Relaxed structures from a DFT study of SiH2N(CH3)2 adsorbed on Si-terminated MnP-type RhSi(011) (axes b < a < c)

They can include metastable forms and reference structures, such as a clean host or a free molecule. Learned potentials proposed many of the starting structures, and made any amorphous part.

A slab (C2H8NRh48Si49), relaxed in rev-vdW-DF2 with the first 48 atoms held:
108
Lattice="13.2151 0 0 -5.5688 11.9845 0 0 0 25" pbc="T T F"
Si 12.645 1.027 6
Si 5.431 1.414 6
Si 7.949 4.023 6
Si 0.735 4.41 6
Si 3.253 7.019 6
Si 9.255 7.406 6
Si -1.443 10.016 6
Si 4.559 10.403 6
Rh 10.353 0.718 6.726
Rh 1.421 2.201 6.726
Rh 5.657 3.714 6.726
Rh 9.94 5.197 6.726
Rh 0.961 6.71 6.726
Rh 5.244 8.194 6.726
Rh -3.735 9.707 6.726
Rh 0.548 11.19 6.726
Rh 3.475 0.243 6.992
Rh 7.711 1.756 6.992
Rh -1.221 3.239 6.992
Rh 3.015 4.752 6.992
Rh 7.298 6.235 6.992
Rh -1.681 7.748 6.992
Rh 2.602 9.231 6.992
Rh 6.838 10.744 6.992
Si 3.701 2.543 7.718
Si 9.702 2.93 7.718
Si -0.995 5.539 7.718
Si 5.006 5.926 7.718
Si 7.524 8.535 7.718
Si 0.31 8.922 7.718
Si 2.828 11.531 7.718
Si -4.386 11.918 7.718
Si 0.161 2.173 8.795
Si 6.162 2.559 8.795
Si 8.68 5.169 8.795
Si 1.466 5.556 8.795
Si 3.984 8.165 8.795
Si -3.23 8.552 8.795
Si -0.712 11.161 8.795
Si 5.289 11.548 8.795
Rh 6.848 0.35 9.521
Rh 11.084 1.863 9.521
Rh 2.152 3.346 9.521
Rh 6.388 4.859 9.521
Rh -2.544 6.343 9.521
Rh 1.692 7.856 9.521
Rh 5.975 9.339 9.521
Rh -3.004 10.852 9.521
Rh 4.224 1.396 9.736
Rh 8.442 2.917 9.732
Rh -0.471 4.395 9.735
Rh 3.746 5.91 9.727
Rh 8.036 7.392 9.742
Rh -0.956 8.908 9.725
Rh 3.347 10.384 9.75
Rh 7.571 11.906 9.74
Si 9.122 0.719 10.472
Si 1.936 1.077 10.486
Si 4.439 3.704 10.474
Si 10.447 4.083 10.488
Si -0.281 6.715 10.471
Si 5.714 7.081 10.547
Si 8.257 9.696 10.489
Si 1.038 10.08 10.453
Si 2.3 6.782 11.617
Si 4.794 9.467 11.632
Si 5.627 0.461 11.663
Si 11.726 0.805 11.668
Si 0.93 3.44 11.652
Si 7.022 3.802 11.654
Si 9.44 6.464 11.667
Si -2.356 9.777 11.67
Rh 3.029 4.585 12.246
Rh 3.343 0.162 12.275
Rh 7.715 1.589 12.272
Rh -1.373 3.171 12.274
Rh 7.117 6.183 12.287
Rh -1.664 7.563 12.293
Rh 2.514 9.121 12.282
Rh 6.85 10.575 12.296
Rh 0.328 5.618 12.435
Rh 0.739 1.166 12.515
Rh 5.023 2.64 12.499
Rh 9.238 4.173 12.511
Rh 8.855 8.638 12.511
Rh -0.116 10.115 12.494
Rh 4.149 11.631 12.475
Rh 4.518 7.194 12.757
Si 9.946 1.952 13.033
Si 2.73 2.349 13.046
Si 5.264 4.928 13.046
Si -4.122 10.939 13.044
Si 1.838 11.345 13.022
Si -1.975 5.348 13.054
Si 6.582 8.354 13.09
Si 0.553 7.899 13.192
Si 3.056 8.36 14.401
H 3.895 7.018 14.577
H 1.743 5.689 14.93
N 1.336 7.773 14.986
H 0.727 9.764 15.437
H 3.501 9.232 15.531
C 1.298 6.427 15.612
H 0.253 6.144 15.813
C 0.71 8.767 15.9
H -0.338 8.485 16.081
H 1.861 6.443 16.559
H 1.259 8.795 16.853

A slab (C2H8NRh48Si49), relaxed in rev-vdW-DF2 with the first 48 atoms held:
108
Lattice="13.2151 0 0 -5.5688 11.9845 0 0 0 25" pbc="T T F"
Si 12.645 1.027 6
Si 5.431 1.414 6
Si 7.949 4.023 6
Si 0.735 4.41 6
Si 3.253 7.019 6
Si 9.255 7.406 6
Si -1.443 10.016 6
Si 4.559 10.403 6
Rh 10.353 0.718 6.726
Rh 1.421 2.201 6.726
Rh 5.657 3.714 6.726
Rh 9.94 5.197 6.726
Rh 0.961 6.71 6.726
Rh 5.244 8.194 6.726
Rh -3.735 9.707 6.726
Rh 0.548 11.19 6.726
Rh 3.475 0.243 6.992
Rh 7.711 1.756 6.992
Rh -1.221 3.239 6.992
Rh 3.015 4.752 6.992
Rh 7.298 6.235 6.992
Rh -1.681 7.748 6.992
Rh 2.602 9.231 6.992
Rh 6.838 10.744 6.992
Si 3.701 2.543 7.718
Si 9.702 2.93 7.718
Si -0.995 5.539 7.718
Si 5.006 5.926 7.718
Si 7.524 8.535 7.718
Si 0.31 8.922 7.718
Si 2.828 11.531 7.718
Si -4.386 11.918 7.718
Si 0.161 2.173 8.795
Si 6.162 2.559 8.795
Si 8.68 5.169 8.795
Si 1.466 5.556 8.795
Si 3.984 8.165 8.795
Si -3.23 8.552 8.795
Si -0.712 11.161 8.795
Si 5.289 11.548 8.795
Rh 6.848 0.35 9.521
Rh 11.084 1.863 9.521
Rh 2.152 3.346 9.521
Rh 6.388 4.859 9.521
Rh -2.544 6.343 9.521
Rh 1.692 7.856 9.521
Rh 5.975 9.339 9.521
Rh -3.004 10.852 9.521
Rh 4.222 1.393 9.724
Rh 8.441 2.922 9.734
Rh -0.475 4.396 9.739
Rh 8.049 7.386 9.726
Rh -0.948 8.909 9.735
Rh 3.35 10.385 9.737
Rh 7.57 11.91 9.739
Rh 3.74 5.906 9.75
Si 9.12 0.714 10.482
Si 1.932 1.078 10.463
Si 4.449 3.704 10.458
Si 10.443 4.08 10.487
Si -0.268 6.699 10.488
Si 5.774 7.066 10.459
Si 8.252 9.694 10.482
Si 1.058 10.071 10.488
Si 0.9 3.459 11.648
Si 2.298 6.81 11.636
Si 5.618 0.46 11.658
Si 11.695 0.794 11.664
Si 6.987 3.811 11.689
Si 9.439 6.453 11.664
Si 4.747 9.464 11.668
Si -2.378 9.767 11.663
Rh 3.318 0.149 12.242
Rh 7.695 1.593 12.268
Rh -1.387 3.163 12.272
Rh 2.966 4.61 12.348
Rh 7.138 6.162 12.259
Rh -1.673 7.562 12.273
Rh 2.448 9.159 12.278
Rh 6.837 10.568 12.269
Rh 4.53 7.15 12.432
Rh 0.714 1.16 12.484
Rh 4.993 2.648 12.461
Rh 9.228 4.165 12.512
Rh 0.325 5.633 12.537
Rh 8.841 8.628 12.499
Rh -0.152 10.153 12.509
Rh 4.133 11.636 12.504
Si 9.927 1.954 13.045
Si 2.712 2.309 12.984
Si 6.528 8.323 13.027
Si -4.148 10.928 13.041
Si 1.836 11.338 13.045
Si -1.986 5.336 13.052
Si 0.548 7.947 13.063
Si 5.265 4.96 13.195
Si 2.906 5.074 14.623
N 4.796 4.928 15.067
H 4.802 2.802 15.187
H 2.617 6.437 15.168
H 4.993 7.021 15.363
H 2.322 4.088 15.598
H 6.261 3.596 15.84
C 5.165 3.667 15.762
H 6.388 6.048 15.918
C 5.289 6.085 15.855
H 4.717 3.652 16.767
H 4.857 6.054 16.867

A slab (C2H8NRh48Si49), relaxed in rev-vdW-DF2 with the first 48 atoms held:
108
Lattice="13.2151 0 0 -5.5688 11.9845 0 0 0 25" pbc="T T F"
Si 12.645 1.027 6
Si 5.431 1.414 6
Si 7.949 4.023 6
Si 0.735 4.41 6
Si 3.253 7.019 6
Si 9.255 7.406 6
Si -1.443 10.016 6
Si 4.559 10.403 6
Rh 10.353 0.718 6.726
Rh 1.421 2.201 6.726
Rh 5.657 3.714 6.726
Rh 9.94 5.197 6.726
Rh 0.961 6.71 6.726
Rh 5.244 8.194 6.726
Rh -3.735 9.707 6.726
Rh 0.548 11.19 6.726
Rh 3.475 0.243 6.992
Rh 7.711 1.756 6.992
Rh -1.221 3.239 6.992
Rh 3.015 4.752 6.992
Rh 7.298 6.235 6.992
Rh -1.681 7.748 6.992
Rh 2.602 9.231 6.992
Rh 6.838 10.744 6.992
Si 3.701 2.543 7.718
Si 9.702 2.93 7.718
Si -0.995 5.539 7.718
Si 5.006 5.926 7.718
Si 7.524 8.535 7.718
Si 0.31 8.922 7.718
Si 2.828 11.531 7.718
Si -4.386 11.918 7.718
Si 0.161 2.173 8.795
Si 6.162 2.559 8.795
Si 8.68 5.169 8.795
Si 1.466 5.556 8.795
Si 3.984 8.165 8.795
Si -3.23 8.552 8.795
Si -0.712 11.161 8.795
Si 5.289 11.548 8.795
Rh 6.848 0.35 9.521
Rh 11.084 1.863 9.521
Rh 2.152 3.346 9.521
Rh 6.388 4.859 9.521
Rh -2.544 6.343 9.521
Rh 1.692 7.856 9.521
Rh 5.975 9.339 9.521
Rh -3.004 10.852 9.521
Rh 4.213 1.399 9.742
Rh 8.436 2.916 9.725
Rh -0.477 4.392 9.75
Rh 3.748 5.914 9.74
Rh 8.047 7.388 9.736
Rh -0.95 8.909 9.732
Rh 3.352 10.387 9.734
Rh 7.569 11.902 9.727
Si 9.111 0.723 10.47
Si 1.891 1.089 10.548
Si 4.433 3.703 10.489
Si 10.43 4.088 10.453
Si -0.27 6.711 10.472
Si 5.759 7.069 10.486
Si 8.262 9.696 10.474
Si 1.055 10.075 10.488
Si 11.692 0.789 11.617
Si 0.97 3.474 11.632
Si 5.616 0.471 11.667
Si 7.036 3.784 11.67
Si 9.45 6.453 11.663
Si 2.333 6.797 11.669
Si 4.752 9.432 11.651
Si -2.37 9.793 11.654
Rh 6.852 10.577 12.245
Rh 3.293 0.191 12.287
Rh 7.727 1.57 12.292
Rh -1.31 3.128 12.282
Rh 3.026 4.582 12.296
Rh 7.165 6.154 12.274
Rh -1.677 7.581 12.272
Rh 2.45 9.162 12.274
Rh 4.151 11.609 12.433
Rh 5.031 2.645 12.511
Rh 9.275 4.123 12.494
Rh 0.325 5.638 12.476
Rh 4.561 7.158 12.515
Rh 8.846 8.632 12.499
Rh -0.154 10.164 12.511
Rh 0.694 1.201 12.757
Si 5.269 4.947 13.044
Si -1.986 5.352 13.023
Si 0.554 7.944 13.033
Si 6.553 8.34 13.046
Si -4.129 10.92 13.046
Si 2.758 2.361 13.09
Si 1.847 11.34 13.054
Si 9.944 1.906 13.191
Si -0.77 2.366 14.401
H 0.072 1.025 14.577
H 5.565 11.677 14.919
N 10.725 1.776 14.984
H 10.113 3.765 15.441
H -0.328 3.238 15.532
C 10.687 0.427 15.605
H 9.642 0.143 15.804
C 10.097 2.766 15.901
H 9.049 2.482 16.079
H 11.25 0.439 16.552
H 10.645 2.791 16.855

A slab (C2H8NRh48Si49), relaxed in rev-vdW-DF2 with the first 48 atoms held:
108
Lattice="13.2151 0 0 -5.5688 11.9845 0 0 0 25" pbc="T T F"
Si 12.645 1.027 6
Si 5.431 1.414 6
Si 7.949 4.023 6
Si 0.735 4.41 6
Si 3.253 7.019 6
Si 9.255 7.406 6
Si -1.443 10.016 6
Si 4.559 10.403 6
Rh 10.353 0.718 6.726
Rh 1.421 2.201 6.726
Rh 5.657 3.714 6.726
Rh 9.94 5.197 6.726
Rh 0.961 6.71 6.726
Rh 5.244 8.194 6.726
Rh -3.735 9.707 6.726
Rh 0.548 11.19 6.726
Rh 3.475 0.243 6.992
Rh 7.711 1.756 6.992
Rh -1.221 3.239 6.992
Rh 3.015 4.752 6.992
Rh 7.298 6.235 6.992
Rh -1.681 7.748 6.992
Rh 2.602 9.231 6.992
Rh 6.838 10.744 6.992
Si 3.701 2.543 7.718
Si 9.702 2.93 7.718
Si -0.995 5.539 7.718
Si 5.006 5.926 7.718
Si 7.524 8.535 7.718
Si 0.31 8.922 7.718
Si 2.828 11.531 7.718
Si -4.386 11.918 7.718
Si 0.161 2.173 8.795
Si 6.162 2.559 8.795
Si 8.68 5.169 8.795
Si 1.466 5.556 8.795
Si 3.984 8.165 8.795
Si -3.23 8.552 8.795
Si -0.712 11.161 8.795
Si 5.289 11.548 8.795
Rh 6.848 0.35 9.521
Rh 11.084 1.863 9.521
Rh 2.152 3.346 9.521
Rh 6.388 4.859 9.521
Rh -2.544 6.343 9.521
Rh 1.692 7.856 9.521
Rh 5.975 9.339 9.521
Rh -3.004 10.852 9.521
Rh 4.222 1.395 9.733
Rh 8.442 2.919 9.736
Rh 8.049 7.386 9.732
Rh -0.951 8.921 9.728
Rh 3.35 10.384 9.722
Rh 7.57 11.91 9.738
Rh -0.461 4.411 9.752
Rh 3.741 5.898 9.773
Si 9.119 0.707 10.484
Si 1.939 1.076 10.478
Si 4.425 3.695 10.484
Si 10.452 4.078 10.482
Si -0.27 6.734 10.451
Si 5.76 7.078 10.472
Si 8.256 9.695 10.482
Si 1.055 10.075 10.49
Si 0.929 3.417 11.636
Si 2.291 6.824 11.644
Si 5.614 0.462 11.677
Si 11.699 0.788 11.667
Si 7.007 3.788 11.662
Si 9.455 6.454 11.668
Si 4.747 9.46 11.657
Si -2.362 9.762 11.674
Rh 2.456 9.162 12.231
Rh 3.324 0.155 12.263
Rh 7.694 1.581 12.268
Rh -1.385 3.147 12.263
Rh 7.146 6.161 12.26
Rh -1.646 7.542 12.258
Rh 6.844 10.564 12.268
Rh 0.72 1.147 12.493
Rh 4.976 2.666 12.514
Rh 9.234 4.161 12.497
Rh 2.921 4.623 12.483
Rh 0.323 5.571 12.456
Rh 4.539 7.157 12.486
Rh 8.849 8.623 12.5
Rh -0.147 10.124 12.516
Rh 4.134 11.628 12.502
Si 9.931 1.944 13.043
Si 5.255 4.957 13.029
Si -1.976 5.329 13.047
Si 6.535 8.334 13.031
Si -4.139 10.922 13.041
Si 2.699 2.312 13.079
Si 1.833 11.313 13.052
Si 0.58 7.915 13.205
Si 1.771 5.513 14.512
H 3.034 8.243 14.944
N 1.114 7.326 14.958
H 0.831 4.675 15.331
H 2.981 5.645 15.396
H -0.841 6.621 15.431
C 2.153 8.179 15.598
H 1.754 9.194 15.752
C -0.054 7.238 15.881
H -0.455 8.247 16.063
H 2.44 7.74 16.565
H 0.263 6.791 16.834

A slab (C2H8NRh48Si49), relaxed in rev-vdW-DF2 with the first 48 atoms held:
108
Lattice="13.2151 0 0 -5.5688 11.9845 0 0 0 25" pbc="T T F"
Si 12.645 1.027 6
Si 5.431 1.414 6
Si 7.949 4.023 6
Si 0.735 4.41 6
Si 3.253 7.019 6
Si 9.255 7.406 6
Si -1.443 10.016 6
Si 4.559 10.403 6
Rh 10.353 0.718 6.726
Rh 1.421 2.201 6.726
Rh 5.657 3.714 6.726
Rh 9.94 5.197 6.726
Rh 0.961 6.71 6.726
Rh 5.244 8.194 6.726
Rh -3.735 9.707 6.726
Rh 0.548 11.19 6.726
Rh 3.475 0.243 6.992
Rh 7.711 1.756 6.992
Rh -1.221 3.239 6.992
Rh 3.015 4.752 6.992
Rh 7.298 6.235 6.992
Rh -1.681 7.748 6.992
Rh 2.602 9.231 6.992
Rh 6.838 10.744 6.992
Si 3.701 2.543 7.718
Si 9.702 2.93 7.718
Si -0.995 5.539 7.718
Si 5.006 5.926 7.718
Si 7.524 8.535 7.718
Si 0.31 8.922 7.718
Si 2.828 11.531 7.718
Si -4.386 11.918 7.718
Si 0.161 2.173 8.795
Si 6.162 2.559 8.795
Si 8.68 5.169 8.795
Si 1.466 5.556 8.795
Si 3.984 8.165 8.795
Si -3.23 8.552 8.795
Si -0.712 11.161 8.795
Si 5.289 11.548 8.795
Rh 6.848 0.35 9.521
Rh 11.084 1.863 9.521
Rh 2.152 3.346 9.521
Rh 6.388 4.859 9.521
Rh -2.544 6.343 9.521
Rh 1.692 7.856 9.521
Rh 5.975 9.339 9.521
Rh -3.004 10.852 9.521
Rh 4.225 1.398 9.714
Rh 8.444 2.918 9.743
Rh -0.473 4.391 9.732
Rh 3.749 5.91 9.731
Rh 3.342 10.381 9.737
Rh 7.57 11.908 9.733
Rh 8.055 7.406 9.757
Rh -0.946 8.901 9.753
Si 9.127 0.7 10.482
Si 1.926 1.092 10.479
Si 4.428 3.701 10.479
Si 10.454 4.071 10.475
Si -0.248 6.688 10.471
Si 5.754 7.075 10.489
Si 8.244 9.714 10.482
Si 1.031 10.079 10.546
Si 9.436 6.416 11.645
Si 2.339 6.777 11.637
Si -2.399 9.832 11.567
Si 5.619 0.431 11.66
Si 11.723 0.762 11.675
Si 0.925 3.448 11.667
Si 7.01 3.781 11.667
Si 4.76 9.447 11.669
Rh 3.336 0.181 12.207
Rh 7.703 1.554 12.278
Rh -1.372 3.144 12.255
Rh 3.013 4.574 12.267
Rh 7.145 6.152 12.28
Rh -1.737 7.588 12.335
Rh 2.431 9.165 12.281
Rh 6.887 10.54 12.294
Rh 0.726 1.14 12.513
Rh 5.017 2.628 12.488
Rh 9.242 4.141 12.499
Rh 0.302 5.639 12.507
Rh 4.549 7.159 12.512
Rh 8.906 8.602 12.489
Rh 4.147 11.61 12.503
Rh -0.244 10.093 12.754
Si 9.945 1.928 13.032
Si 2.712 2.329 13.038
Si 5.243 4.933 13.043
Si 6.571 8.33 13.048
Si -1.979 5.304 13.06
Si 0.626 7.887 13.057
Si 1.84 11.316 13.073
Si -4.1 10.943 13.205
Si -2.117 9.059 14.207
H -0.778 10.078 14.427
N -3.345 10.417 14.9
H 3.626 0.024 15.009
H 8.446 8.885 15.311
H -1.964 8.355 15.53
C -2.661 11.496 15.661
C -4.336 9.765 15.805
H 2.161 0.239 16.017
H 8.071 10.475 16.039
H -2.136 11.058 16.525
H -3.836 9.453 16.733
